Relaxed structures from a DFT study of Pd on W's site at the 1/2⟨111⟩ edge dislocation in W (Im-3m)

They can include metastable forms and reference structures, such as a clean host or a free molecule. Learned potentials proposed many of the starting structures, and made any amorphous part.

The defect in the dipole's cell (PdW608), relaxed in PBEsol with the first 430 atoms held:
609
Lattice="39.8148 0 0 0.4843 31.2347 -2.5757 0 0 7.7272" pbc="T T T"
W 19.298 15.622 -1.289
W 0.711 15.689 -1.291
W 3.355 15.82 -1.294
W 16.659 15.759 -1.286
W 6.01 15.929 -1.294
W 14.012 15.882 -1.284
W 8.679 15.984 -1.291
W 11.351 15.967 -1.287
W 0.592 20.234 -1.29
W 3.272 20.339 -1.292
W 16.762 20.297 -1.286
W 5.967 20.417 -1.292
W 11.377 20.444 -1.288
W 14.076 20.389 -1.286
W 8.672 20.455 -1.29
W 3.152 24.807 -1.289
W 16.925 24.777 -1.291
W 5.909 24.88 -1.291
W 8.663 24.918 -1.29
W 11.415 24.911 -1.289
W 14.168 24.861 -1.289
W 40.011 29.091 -1.287
W 3.028 29.21 -1.289
W 17.08 29.177 -1.29
W 5.849 29.31 -1.29
W 14.257 29.289 -1.29
W 8.653 29.368 -1.291
W 11.45 29.361 -1.29
W 5.374 9.097 -0.057
W 7.901 9.272 -0.063
W 0.574 0.068 -0.001
W 17.627 0.074 -0.002
W 3.426 0.197 -0.001
W 14.772 0.211 -0.003
W 6.273 0.311 -0.003
W 11.928 0.324 0
W 9.102 0.365 -0.002
W 26.237 4.12 -0.001
W 29.012 4.095 0
W 31.789 4.123 0.001
W 23.455 4.192 0
W 34.573 4.195 0
W 20.657 4.295 0.002
W 37.372 4.295 -0.003
W 0.37 4.408 -0.006
W 17.84 4.415 0.005
W 3.21 4.536 -0.01
W 14.991 4.553 0.006
W 6.105 4.687 -0.01
W 12.079 4.715 -0.001
W 9.093 4.819 0
W 23.569 8.638 -0.002
W 26.292 8.576 -0.002
W 29.019 8.553 -0.001
W 31.748 8.574 0.001
W 34.474 8.634 0.002
W 20.855 8.729 0.001
W 37.193 8.722 -0.002
W 18.154 8.838 0.008
W 39.901 8.827 -0.008
W 2.76 8.949 -0.023
W 15.489 8.968 0.026
W 10.375 9.293 0.041
W 29.024 13.022 -0.001
W 31.713 13.048 0.002
W 23.664 13.137 -0.005
W 26.338 13.055 -0.004
W 34.39 13.124 0.003
W 37.052 13.234 0.002
W 21.007 13.252 -0.003
W 18.364 13.384 -0.001
W 39.701 13.363 0
W 2.523 13.502 -0.004
W 15.731 13.528 0.002
W 5.157 13.643 -0.005
W 7.801 13.742 -0.004
W 13.098 13.666 0.002
W 10.452 13.753 0
W 18.472 17.949 0.001
W 39.592 17.923 -0.003
W 2.43 18.047 -0.005
W 5.097 18.148 -0.005
W 15.82 18.071 0.002
W 7.779 18.21 -0.003
W 10.468 18.217 0
W 13.151 18.166 0.002
W 18.644 22.481 -0.005
W 2.308 22.552 -0.002
W 5.031 22.632 -0.004
W 15.933 22.578 -0.001
W 7.758 22.681 -0.003
W 10.486 22.687 -0.001
W 13.212 22.651 0
W 18.875 26.91 -0.005
W 2.158 26.983 0
W 16.072 27.02 -0.002
W 4.952 27.076 -0.002
W 7.733 27.134 -0.003
W 10.508 27.145 -0.002
W 13.285 27.104 -0.001
W 38.972 31.217 -0.001
W 12.895 9.13 0.063
W 7.845 6.914 1.249
W 22.458 2.027 1.288
W 36.509 2.071 1.286
W 19.623 2.152 1.289
W 39.346 2.193 1.285
W 2.385 2.325 1.284
W 16.77 2.29 1.288
W 13.895 2.44 1.286
W 5.261 2.468 1.286
W 8.141 2.579 1.282
W 11.014 2.568 1.288
W 28.098 6.325 1.287
W 30.85 6.332 1.288
W 22.591 6.436 1.289
W 25.346 6.362 1.287
W 33.605 6.383 1.288
W 19.829 6.534 1.292
W 36.365 6.465 1.286
W 17.058 6.646 1.3
W 39.13 6.564 1.281
W 2.091 6.674 1.271
W 4.908 6.789 1.259
W 14.248 6.765 1.31
W 11.331 6.902 1.325
W 25.418 10.831 1.284
W 28.12 10.79 1.286
W 30.826 10.796 1.288
W 33.528 10.847 1.29
W 22.728 10.913 1.284
W 36.219 10.936 1.29
W 20.054 11.022 1.287
W 38.894 11.047 1.287
W 17.401 11.149 1.293
W 1.731 11.175 1.279
W 4.355 11.326 1.27
W 14.775 11.3 1.302
W 6.958 11.479 1.267
W 9.565 11.543 1.288
W 12.173 11.461 1.306
W 22.818 15.442 1.283
W 36.124 15.464 1.291
W 20.178 15.576 1.285
W 38.766 15.598 1.287
W 1.592 15.734 1.284
W 17.539 15.714 1.289
W 14.896 15.844 1.292
W 4.239 15.86 1.281
W 12.24 15.945 1.29
W 6.899 15.955 1.283
W 9.57 15.986 1.287
W 1.483 20.271 1.284
W 17.653 20.261 1.288
W 4.169 20.369 1.283
W 6.868 20.435 1.285
W 12.278 20.431 1.289
W 14.973 20.361 1.29
W 9.574 20.457 1.287
W 1.309 24.746 1.289
W 17.845 24.745 1.283
W 4.072 24.835 1.286
W 15.086 24.836 1.286
W 6.828 24.898 1.285
W 9.58 24.921 1.286
W 12.332 24.899 1.287
W 1.141 29.131 1.288
W 18.025 29.135 1.285
W 3.97 29.246 1.286
W 6.786 29.336 1.285
W 12.383 29.343 1.285
W 15.196 29.255 1.286
W 9.586 29.374 1.285
W 3.644 8.994 2.544
W 6.228 9.16 2.504
W 8.746 9.3 2.54
W 18.579 0.028 2.575
W 1.525 0.112 2.575
W 4.377 0.238 2.574
W 15.724 0.166 2.573
W 7.218 0.338 2.571
W 12.874 0.291 2.574
W 10.042 0.362 2.574
W 27.163 4.106 2.575
W 29.937 4.099 2.576
W 32.716 4.143 2.576
W 24.384 4.164 2.575
W 35.505 4.226 2.575
W 21.591 4.258 2.577
W 38.308 4.331 2.572
W 1.313 4.449 2.568
W 18.781 4.373 2.579
W 15.946 4.505 2.583
W 4.167 4.583 2.566
W 7.089 4.737 2.574
W 13.058 4.661 2.581
W 10.076 4.81 2.566
W 24.476 8.614 2.573
W 27.2 8.563 2.574
W 29.928 8.555 2.576
W 32.656 8.59 2.577
W 21.758 8.696 2.575
W 35.381 8.661 2.577
W 19.052 8.8 2.581
W 38.098 8.755 2.572
W 0.982 8.865 2.564
W 16.375 8.921 2.593
W 13.754 9.07 2.625
W 11.222 9.255 2.642
W 27.232 13.038 2.573
W 29.921 13.024 2.576
W 24.554 13.105 2.571
W 32.607 13.068 2.578
W 21.891 13.211 2.572
W 35.28 13.158 2.579
W 19.244 13.339 2.574
W 37.936 13.276 2.577
W 0.766 13.408 2.574
W 16.608 13.479 2.577
W 3.401 13.55 2.571
W 13.976 13.623 2.578
W 6.037 13.683 2.571
W 11.336 13.732 2.577
W 8.685 13.758 2.573
W 19.353 17.905 2.576
W 0.66 17.966 2.572
W 16.705 18.033 2.577
W 3.317 18.084 2.57
W 14.043 18.138 2.578
W 5.99 18.174 2.571
W 8.675 18.219 2.573
W 11.364 18.205 2.576
W 0.498 22.487 2.577
W 16.838 22.548 2.574
W 3.215 22.581 2.572
W 14.12 22.63 2.576
W 5.939 22.653 2.572
W 8.667 22.688 2.573
W 11.395 22.68 2.575
W 3.09 27.016 2.574
W 17.005 26.986 2.572
W 5.88 27.1 2.573
W 8.658 27.144 2.573
W 11.433 27.137 2.574
W 14.212 27.08 2.574
W 20.015 31.216 2.575
W 3.022 6.712 3.841
W 5.87 6.835 3.829
W 5.223 11.382 3.842
W 7.826 11.514 3.846
W 20.57 2.109 3.864
W 37.454 2.111 3.861
W 0.48 2.236 3.86
W 17.724 2.243 3.864
W 3.342 2.372 3.86
W 14.856 2.39 3.862
W 6.223 2.512 3.862
W 11.973 2.532 3.86
W 9.099 2.584 3.859
W 26.263 6.345 3.862
W 29.015 6.322 3.863
W 31.768 6.345 3.864
W 23.51 6.408 3.863
W 34.524 6.407 3.863
W 20.75 6.499 3.866
W 37.286 6.497 3.86
W 0.238 6.599 3.854
W 17.984 6.607 3.872
W 15.193 6.724 3.884
W 8.96 6.919 3.85
W 12.319 6.864 3.899
W 26.318 10.813 3.861
W 29.022 10.786 3.862
W 31.728 10.808 3.864
W 23.624 10.882 3.859
W 34.427 10.874 3.866
W 20.943 10.983 3.861
W 37.113 10.971 3.865
W 18.283 11.105 3.866
W 39.78 11.088 3.86
W 2.609 11.222 3.852
W 15.648 11.246 3.874
W 13.041 11.413 3.883
W 10.437 11.53 3.874
W 21.058 15.53 3.86
W 37.005 15.508 3.865
W 39.646 15.643 3.862
W 18.419 15.668 3.863
W 2.473 15.778 3.858
W 15.778 15.802 3.867
W 5.124 15.897 3.857
W 13.127 15.916 3.867
W 7.788 15.974 3.86
W 10.46 15.981 3.864
W 18.542 20.222 3.863
W 2.377 20.306 3.859
W 15.868 20.331 3.865
W 5.068 20.395 3.859
W 7.77 20.447 3.861
W 13.178 20.412 3.865
W 10.476 20.453 3.863
W 2.231 24.778 3.863
W 16.005 24.808 3.861
W 4.99 24.859 3.861
W 7.746 24.911 3.861
W 10.498 24.919 3.862
W 13.25 24.882 3.862
W 18.971 29.092 3.86
W 2.086 29.171 3.863
W 16.137 29.217 3.861
W 4.91 29.28 3.861
W 13.319 29.319 3.861
W 7.72 29.356 3.861
W 10.518 29.371 3.861
W 16.676 0.12 5.149
W 5.325 0.277 5.149
W 13.822 0.253 5.149
W 8.161 0.356 5.148
W 36.438 4.259 5.149
W 39.246 4.369 5.146
W 2.259 4.491 5.142
W 5.133 4.634 5.141
W 11.078 4.768 5.137
W 25.384 8.593 5.149
W 39.001 8.79 5.146
W 1.873 8.905 5.135
W 4.513 9.043 5.108
W 7.064 9.223 5.073
W 28.128 13.027 5.149
W 25.445 13.078 5.147
W 22.777 13.173 5.147
W 20.125 13.295 5.148
W 1.645 13.455 5.149
W 4.278 13.598 5.146
W 6.918 13.717 5.147
W 38.711 17.879 5.149
W 1.544 18.008 5.147
W 4.206 18.118 5.146
W 6.884 18.195 5.147
W 17.742 22.515 5.148
W 4.122 22.608 5.147
W 6.848 22.669 5.148
W 17.939 26.949 5.147
W 6.806 27.119 5.148
W 9.583 27.148 5.149
W 15.141 27.052 5.149
W 39.438 0.025 5.15
W 2.475 0.155 5.151
W 10.984 0.347 5.151
W 25.311 4.14 5.151
W 28.088 4.098 5.151
W 30.863 4.108 5.152
W 22.524 4.224 5.152
W 33.644 4.167 5.151
W 19.72 4.334 5.154
W 16.896 4.459 5.158
W 14.028 4.606 5.156
W 8.095 4.783 5.159
W 28.11 8.556 5.15
W 30.838 8.562 5.152
W 33.565 8.611 5.153
W 22.663 8.666 5.15
W 36.287 8.69 5.151
W 19.952 8.763 5.154
W 17.263 8.878 5.163
W 14.616 9.017 5.187
W 12.057 9.2 5.225
W 9.556 9.3 5.156
W 30.817 13.033 5.152
W 33.499 13.094 5.154
W 36.167 13.195 5.154
W 38.819 13.319 5.152
W 17.486 13.431 5.151
W 14.854 13.577 5.154
W 12.218 13.703 5.154
W 9.568 13.762 5.15
W 20.233 17.86 5.15
W 17.589 17.992 5.153
W 14.932 18.106 5.154
W 9.572 18.221 5.15
W 12.259 18.189 5.153
W 1.403 22.52 5.151
W 15.027 22.606 5.151
W 9.577 22.69 5.15
W 12.304 22.668 5.151
W 1.223 26.947 5.152
W 4.022 27.047 5.15
W 12.358 27.123 5.15
W 20.968 31.17 5.151
W 35.567 2.032 6.438
W 21.515 2.067 6.44
W 18.675 2.197 6.44
W 38.399 2.151 6.436
W 1.431 2.28 6.436
W 15.814 2.339 6.439
W 4.301 2.42 6.437
W 12.933 2.49 6.436
W 7.182 2.55 6.436
W 10.057 2.582 6.439
W 27.181 6.332 6.438
W 29.933 6.325 6.439
W 24.428 6.383 6.439
W 32.686 6.362 6.44
W 35.444 6.435 6.438
W 21.671 6.467 6.441
W 38.208 6.53 6.435
W 1.163 6.636 6.426
W 18.907 6.569 6.446
W 3.961 6.749 6.413
W 6.849 6.882 6.393
W 27.219 10.799 6.437
W 29.924 10.788 6.439
W 32.629 10.825 6.441
W 21.835 10.947 6.436
W 24.52 10.855 6.435
W 35.324 10.903 6.442
W 38.005 11.008 6.439
W 0.849 11.131 6.433
W 19.167 11.063 6.44
W 16.523 11.196 6.447
W 3.483 11.273 6.424
W 6.089 11.435 6.417
W 8.694 11.537 6.429
W 21.938 15.485 6.435
W 37.886 15.553 6.44
W 16.128 6.685 6.456
W 13.293 6.811 6.466
W 10.273 6.922 6.451
W 13.906 11.357 6.457
W 11.304 11.501 6.455
W 29.907 19.714 -1.277
W 27.304 19.755 -1.305
W 32.513 19.803 -1.266
W 24.695 19.892 -1.31
W 22.076 20.048 -1.298
W 35.12 19.965 -1.273
W 37.751 20.109 -1.283
W 19.43 20.181 -1.29
W 28.172 24.279 -1.347
W 25.272 24.437 -1.324
W 34.631 24.49 -1.262
W 22.459 24.559 -1.309
W 37.435 24.605 -1.274
W 0.388 24.713 -1.284
W 19.686 24.674 -1.297
W 28.527 28.653 -1.296
W 31.407 28.68 -1.288
W 25.656 28.757 -1.288
W 34.289 28.815 -1.286
W 22.776 28.908 -1.291
W 19.918 29.048 -1.292
W 37.16 28.961 -1.286
W 31.752 24.358 -1.234
W 26.546 22.051 -0.076
W 26.383 17.548 -0.005
W 29.03 17.491 0
W 31.679 17.526 0.004
W 34.32 17.64 0.004
W 23.745 17.669 -0.006
W 21.113 17.813 -0.002
W 36.953 17.784 0.001
W 29.038 21.998 -0.006
W 23.98 22.227 -0.036
W 34.095 22.189 0.046
W 36.729 22.335 0.016
W 21.333 22.366 -0.014
W 39.413 22.451 0.004
W 27.507 26.475 0.01
W 30.505 26.474 -0.029
W 24.555 26.644 -0.009
W 33.457 26.602 0.014
W 36.333 26.748 0.009
W 21.692 26.786 -0.009
W 39.165 26.873 0.003
W 27.609 30.896 -0.003
W 30.431 30.878 0.003
W 24.77 30.994 -0.002
W 33.266 30.959 0
W 21.917 31.125 0
W 36.117 31.084 -0.001
W 31.548 22.013 0.076
W 26.244 24.378 1.244
W 25.276 1.926 1.287
W 28.079 1.869 1.288
W 30.874 1.885 1.288
W 33.683 1.959 1.289
W 25.471 15.33 1.282
W 28.136 15.266 1.284
W 30.807 15.272 1.29
W 33.472 15.345 1.293
W 28.171 19.739 1.269
W 30.775 19.746 1.307
W 25.562 19.835 1.265
W 33.382 19.849 1.309
W 22.952 19.998 1.274
W 35.995 20.013 1.299
W 20.315 20.138 1.283
W 38.634 20.152 1.29
Pd 29.506 24.355 1.272
W 32.729 24.385 1.329
W 23.394 24.521 1.263
W 35.573 24.529 1.31
W 20.608 24.636 1.276
W 38.359 24.643 1.296
W 29.49 28.644 1.287
W 26.613 28.717 1.282
W 32.368 28.723 1.293
W 23.73 28.861 1.284
W 35.25 28.866 1.29
W 20.867 29.002 1.285
W 38.113 29.005 1.289
W 27.395 21.998 2.506
W 24.852 22.175 2.527
W 27.264 17.518 2.571
W 29.913 17.492 2.575
W 24.624 17.624 2.57
W 32.56 17.559 2.579
W 35.199 17.687 2.58
W 21.991 17.766 2.573
W 37.833 17.831 2.576
W 29.902 22.002 2.59
W 34.97 22.239 2.609
W 22.224 22.323 2.557
W 19.544 22.442 2.569
W 37.622 22.376 2.587
W 28.474 26.462 2.601
W 31.47 26.48 2.566
W 25.518 26.595 2.56
W 22.642 26.742 2.564
W 34.419 26.651 2.583
W 37.282 26.792 2.582
W 19.81 26.871 2.57
W 40.101 26.911 2.578
W 28.553 30.876 2.572
W 31.375 30.898 2.578
W 25.719 30.954 2.575
W 34.215 30.999 2.577
W 22.869 31.08 2.576
W 37.068 31.128 2.574
W 32.399 22.063 2.653
W 26.432 19.791 3.84
W 23.826 19.95 3.847
W 27.219 24.351 3.807
W 24.335 24.481 3.835
W 21.531 24.598 3.847
W 26.213 1.9 3.863
W 29.01 1.868 3.864
W 31.808 1.903 3.864
W 23.399 1.991 3.863
W 34.623 1.994 3.863
W 26.359 15.304 3.857
W 29.027 15.26 3.862
W 31.697 15.289 3.867
W 23.702 15.402 3.858
W 34.357 15.381 3.869
W 29.039 19.711 3.853
W 31.641 19.765 3.881
W 34.251 19.907 3.884
W 21.197 20.094 3.856
W 36.871 20.064 3.872
W 39.52 20.194 3.863
W 30.802 24.282 3.921
W 33.695 24.445 3.897
W 36.506 24.567 3.882
W 18.765 24.709 3.857
W 39.281 24.678 3.87
W 27.573 28.674 3.861
W 30.451 28.654 3.87
W 24.691 28.809 3.86
W 33.324 28.763 3.862
W 36.205 28.913 3.865
W 21.821 28.957 3.86
W 39.062 29.048 3.865
W 28.147 17.498 5.147
W 25.503 17.584 5.147
W 22.868 17.718 5.146
W 28.231 21.95 5.09
W 25.71 22.123 5.092
W 23.107 22.277 5.124
W 20.442 22.404 5.141
W 26.49 26.533 5.148
W 23.591 26.697 5.14
W 20.751 26.83 5.143
W 26.664 30.921 5.148
W 35.166 31.041 5.15
W 30.797 17.503 5.155
W 33.44 17.598 5.154
W 36.076 17.736 5.155
W 30.713 21.959 5.219
W 33.236 22.136 5.21
W 35.844 22.29 5.176
W 38.514 22.414 5.159
W 29.487 26.388 5.151
W 32.485 26.54 5.153
W 35.383 26.703 5.161
W 38.224 26.834 5.157
W 29.492 30.868 5.151
W 32.32 30.925 5.154
W 23.82 31.036 5.152
W 38.02 31.172 5.15
W 27.146 1.883 6.44
W 29.941 1.871 6.44
W 32.745 1.929 6.44
W 24.339 1.955 6.438
W 27.247 15.28 6.435
W 29.917 15.262 6.439
W 32.584 15.315 6.444
W 24.586 15.365 6.433
W 35.24 15.421 6.443
